Relaxed crystal structures

Ba2TaCu3P4 (P42/nnm), relaxed in r2SCAN:
{"group": "P4_2/nnm", "origin": 1, "cell": {"a": 5.629, "c": 13.039}, "sites": [["Ba", "4f", 0.75, 0.75, 0.75], ["Ta", "2a", 0, 0, 0], ["Cu", "2b", 0, 0, 0.5], ["Cu", "4c", 0, 0.5, 0], ["P", "8m", 0.2479, 0.2479, 0.1034]]}

BaHfP2 (R-3m), relaxed in r2SCAN:
{"group": "R-3m", "cell": {"a": 3.966, "c": 21.654}, "sites": [["Ba", "3a", 0, 0, 0], ["Hf", "3b", 0, 0, 0.5], ["P", "6c", 0, 0, 0.2315]]}

BaPdP2 (Cmcm), relaxed in r2SCAN:
{"group": "Cmcm", "cell": {"a": 3.961, "b": 10.803, "c": 8.593}, "sites": [["Ba", "4c", 0, 0.7061, 0.25], ["Pd", "4a", 0, 0, 0], ["P", "8f", 0, 0.4178, 0.118]]}

BaPdP2 (I4/mmm), no spin, relaxed in r2SCAN:
{"group": "I4/mmm", "cell": {"a": 10.11, "c": 7.521}, "sites": [["Ba", "8j", 0.1971, 0.5, 0], ["Pd", "8i", 0.2252, 0, 0], ["P", "16m", 0.1755, 0.1755, 0.2116]]}

Ba2TaAg3P4 (P42/nnm), relaxed in r2SCAN:
{"group": "P4_2/nnm", "origin": 1, "cell": {"a": 5.95, "c": 13.187}, "sites": [["Ba", "4f", 0.75, 0.75, 0.75], ["Ta", "2a", 0, 0, 0], ["Ag", "2b", 0, 0, 0.5], ["Ag", "4c", 0, 0.5, 0], ["P", "8m", 0.2278, 0.2278, 0.1118]]}

BaGe2P2 (I41/amd), relaxed in r2SCAN:
{"group": "I4_1/amd", "origin": 2, "cell": {"a": 7.577, "c": 17.424}, "sites": [["Ba", "8e", 0, 0.25, 0.2492], ["Ge", "16h", 0, 0.0688, 0.0647], ["P", "16g", 0.2696, 0.5196, 0.875]]}

Ba2WCu2P4 (P42/nnm), relaxed in r2SCAN:
{"group": "P4_2/nnm", "origin": 1, "cell": {"a": 5.63, "c": 12.667}, "sites": [["Ba", "4f", 0.75, 0.75, 0.75], ["W", "2a", 0, 0, 0], ["Cu", "4c", 0, 0.5, 0], ["P", "8m", 0.2423, 0.2423, 0.1008]]}
